Relaxed structures: Ba3Ag on amorphous HfO2

The learned potential PET-MAD made the oxide and the electrode by melting and quenching. DFT then relaxed the atoms toward forces of 0.1 eV/Å.

A periodic stack of oxide and electrode (Ag6Ba17Hf42O84), relaxed in r2SCAN:
149
Lattice="10.5 0 0 0 10.5 0 0 0 25.3626" pbc="T T T"
O 2.784 4.581 0.041
Hf 6.239 0.329 0.114
O 7.077 8.914 0.211
O 4.613 9.434 0.197
Hf 1.026 0.604 0.333
O 5.245 3.8 0.256
Hf 0.61 4.212 0.27
O 8.511 0.452 0.428
O 6.49 5.945 0.408
O 0.363 9.143 0.511
O 2.958 7.44 0.625
O 9.14 7.393 0.702
Hf 4.421 5.738 0.815
Hf 7.571 4.154 0.879
Hf 3.566 2.847 1.312
Hf 0.765 7.279 1.289
O 5.064 1.296 1.407
Hf 7.324 7.398 1.496
O 9.374 3.377 1.634
O 2.28 10.252 1.835
O 1.597 3.073 1.851
O 0.518 5.44 2.046
Hf 3.807 8.977 2.004
O 0.092 0.853 2.127
O 5.204 7.314 2.324
O 4.101 4.636 2.438
Hf 8.663 1.362 2.451
O 7.019 2.824 2.505
O 7.572 5.429 2.611
O 7.035 0.048 2.717
O 2.274 7.914 3.085
O 10.275 8.067 3.12
Hf 0.831 9.836 3.301
Hf 5.649 1.448 3.429
O 3.769 2.305 3.374
Hf 0.435 3.846 3.407
O 7.564 8.049 3.485
O 4.448 9.92 3.604
O 9.269 2.705 3.906
O 9.444 0.067 4.197
Hf 7.733 4.085 4.205
O 1.982 4.874 4.339
Hf 5.894 7.043 4.371
Hf 3.85 3.998 4.5
O 9.598 5.075 4.504
Hf 9.218 7.1 4.558
Hf 2.268 6.848 4.791
Hf 7.46 9.888 4.796
O 5.85 3.363 4.894
O 4.266 5.997 4.922
O 1.883 10.172 4.883
O 0.823 2.593 5.17
O 7.303 5.949 5.217
O 5.552 0.673 5.388
Hf 9.469 1.596 5.639
O 5.822 8.609 5.551
Hf 3.872 9.863 5.641
O 0.496 7.039 5.655
O 8.658 8.5 5.852
O 3.101 8.085 6.108
O 8.254 3.168 6.279
O 3.417 3.361 6.357
Hf 6.548 2.037 6.513
O 7.898 0.473 6.641
Hf 1.907 2.081 6.794
O 3.027 0.466 7.162
O 0.115 1.072 7.221
Ba 0.88 9.032 7.382
Ba 9.654 5.092 7.518
Ba 7.089 8.56 8.023
Ba 4.147 4.922 8.438
Ba 9.221 1.467 9.493
Ba 4.031 0.777 9.708
Ag 7.665 5.869 10.194
Ag 1.028 0.715 11.73
Ba 0.619 8.01 11.731
Ba 1.076 3.954 12.134
Ba 6.135 8.041 12.22
Ba 6.169 3.77 12.385
Ag 8.704 5.824 12.956
Ba 8.818 0.664 14.052
Ba 3.111 0.406 14.247
Ag 6.693 6.266 14.949
Ag 8.136 3.931 15.263
Ba 10.113 6.671 16.287
Ba 3.756 7.109 16.458
Ba 4.851 3.324 16.978
Ag 7.239 5.66 17.582
Ba 6.98 8.912 18.058
Ba 9.531 2.625 18.192
O 1.883 7.733 18.175
O 9.551 8.245 18.368
O 1.168 0.435 18.538
O 3.553 5.386 18.699
O 0.066 5.541 18.801
O 3.958 1.919 19.017
Hf 0.695 9.081 19.087
Hf 1.778 6.117 19.458
O 4.832 7.78 19.635
O 1.095 2.938 19.681
Hf 5.259 5.727 19.729
O 6.091 3.744 19.759
Hf 2.278 1.353 19.93
O 7.878 1.357 19.946
Hf 9.025 6.621 19.918
Hf 5.698 1.694 20.129
O 6.089 10.148 20.362
O 8.089 8.359 20.546
O 0.631 7.554 20.591
O 2.394 9.58 20.567
O 7.091 5.969 20.924
Hf 4.434 9.204 20.928
O 10.237 10.046 20.934
Hf 8.207 10.223 21.133
Hf 7.686 3.91 21.201
O 1.942 5.056 21.205
O 4.068 0.868 21.339
Hf 0.399 3.642 21.44
O 4.537 5.712 21.632
O 9.522 5.413 21.686
O 1.622 1.895 21.941
O 6.436 2.364 21.921
Hf 1.019 9.02 22.224
O 9.163 2.768 22.316
O 5.097 8.422 22.649
Hf 6.219 6.53 22.764
O 2.328 7.358 22.871
Hf 2.83 5.269 23.018
Hf 3.166 1.404 23.138
O 3.815 3.381 23.08
O 6.865 4.639 23.12
O 8.037 10.405 23.164
O 10.18 8.056 23.299
O 0.913 4.409 23.402
O 2.577 9.886 23.411
Hf 9.636 6.085 23.595
O 7.897 7.212 23.582
Hf 5.727 3.074 23.695
O 10.477 0.066 23.886
O 5.158 1.092 23.95
Hf 9.05 1.63 23.948
O 4.494 6.329 24.11
Hf 3.644 8.272 24.137
Hf 9.033 9.062 24.702
O 7.316 2.396 24.902
O 9.039 4.7 24.92
O 0.108 2.309 24.974
O 0.695 6.251 24.959
O 2.719 1.622 25.145

A periodic stack of oxide and electrode (Ag6Ba17Hf42O84), relaxed in r2SCAN:
149
Lattice="10.5 0 0 0 10.5 0 0 0 26.0272" pbc="T T T"
Hf 8.439 9.09 0.045
Hf 3.445 8.799 0.108
Hf 8.467 4.152 0.23
Hf 5.747 6.45 0.486
O 9.83 7.622 0.484
O 2.12 10.475 0.656
O 7.236 0.21 0.961
O 6.968 8.113 1.086
O 4.584 10.376 1.078
O 1.778 7.839 1.171
O 5.463 2.363 1.325
O 1.822 4.882 1.261
O 7.26 5.346 1.424
O 4.397 4.999 1.606
O 0.189 1.797 1.712
O 9.816 4.634 1.741
O 4.517 7.778 1.701
O 8.067 2.906 1.935
O 9.348 9.67 1.898
Hf 2.973 6.441 2.169
O 2.828 2.506 2.274
Hf 5.986 9.454 2.307
Hf 8.631 1.046 2.411
Hf 0.01 8.067 2.454
Hf 2.781 0.453 2.583
Hf 0.798 3.591 2.591
Hf 4.726 3.318 2.741
O 1.351 9.631 3.06
Hf 8.21 4.751 3.228
O 6.926 0.424 3.445
O 9.133 6.611 3.36
O 1.401 6.797 3.467
O 4.178 9.811 3.533
O 6.145 4.419 3.733
O 9.724 3.456 4.142
O 2.025 4.336 4.113
O 6.45 8.489 4.092
O 4.007 6.599 4.164
O 9.292 0.676 4.31
O 2.022 1.13 4.516
O 10.014 8.665 4.51
O 4.55 2.41 4.624
Hf 4.651 8.492 5.087
Hf 1.069 9.828 5.059
Hf 2.183 6.217 5.231
Hf 7.648 10.05 5.178
O 7.718 5.577 5.289
Hf 9.124 7.036 5.371
Hf 5.67 5.27 5.546
Hf 2.685 2.9 5.555
O 2.523 8.455 5.624
Hf 9.761 2.082 5.823
O 0.341 6.311 6.137
O 5.625 10.106 6.072
O 3.421 4.829 6.211
O 7.666 1.302 6.287
Hf 5.563 1.732 6.357
O 5.354 7.078 6.425
O 8.14 8.476 6.379
O 0.179 0.366 6.544
O 0.941 2.967 6.538
O 5.953 3.709 6.739
O 3.645 1.975 7.096
Ba 0.098 4.804 8.281
Ba 6.455 8.335 8.388
Ba 1.818 0.76 8.553
Ba 4.443 4.14 8.933
Ba 8.057 2.045 9.221
Ag 7.561 5.358 10.11
Ag 1.671 3.071 11.081
Ag 5.376 6.426 11.421
Ba 2.097 7.246 11.391
Ag 9.859 4.586 11.469
Ba 8.294 7.726 12.326
Ba 4.457 0.721 12.414
Ag 3.802 4.308 12.466
Ba 0.302 0.566 13.125
Ba 7.156 3.774 13.424
Ba 0.981 4.347 14.245
Ba 4.52 6.853 14.642
Ag 4.097 3.141 15.055
Ba 4.248 0.02 17.072
Ba 8.848 7.18 17.393
Ba 9.083 1.153 17.852
Ba 5.593 4.068 17.994
O 2.284 0.26 18.61
Ba 1.026 4.074 18.614
O 0.174 7.567 19.137
Hf 1.443 9.179 19.623
O 3.441 3.557 19.717
O 3.224 8.235 19.657
O 7.604 0.566 19.768
O 6.995 8.248 19.79
O 4.834 10.485 19.791
Hf 3.081 1.547 20.048
O 9.795 2.71 20.03
O 6.855 3.2 20.048
O 8.745 5.498 20.042
O 10.136 10.291 19.967
O 5.176 6.061 20.06
Hf 4.9 8.673 20.582
O 1.743 5.568 20.75
Hf 6.101 1.409 20.823
Hf 7.032 6.511 20.834
Hf 3.668 5.069 20.947
Hf 8.349 9.604 20.906
Hf 0.011 6.586 20.962
Hf 8.429 3.704 21.192
O 1.973 0.108 21.274
Hf 0.277 1.446 21.294
O 1.013 8.255 21.483
O 4.233 1.612 21.824
O 8.75 7.566 21.764
O 6.493 10.047 21.841
O 5.964 7.533 22.196
O 9.207 0.207 22.381
O 7.352 5.122 22.387
O 10.004 5.147 22.408
O 3.922 8.969 22.384
O 7.058 2.406 22.508
O 1.683 2.699 22.451
O 4.528 4.377 22.518
O 9.606 2.668 22.618
Hf 1.998 9.169 22.921
Hf 3.195 1.683 23.546
Hf 5.804 9.043 23.601
Hf 8.721 6.495 23.704
Hf 0.485 3.866 23.763
Hf 6.074 4.077 23.793
O 1.57 0.393 23.937
Hf 8.469 1.427 23.916
O 7.744 8.133 24.349
O 1.95 5.211 24.38
O 4.286 0.026 24.503
O 6.935 0.113 24.458
O 2.224 8.191 24.633
O 4.589 2.656 24.667
O 7.39 5.384 24.899
O 9.917 5.291 25.037
O 1.978 2.714 25.141
O 7.206 2.73 25.138
O 9.837 2.702 25.096
O 4.946 5.172 25.103
O 5.089 7.995 25.17
O 9.56 0.17 25.263
Hf 0.965 6.758 25.45
Hf 0.748 1.147 25.83
Hf 5.673 1.151 25.782
Hf 3.203 4.421 25.786
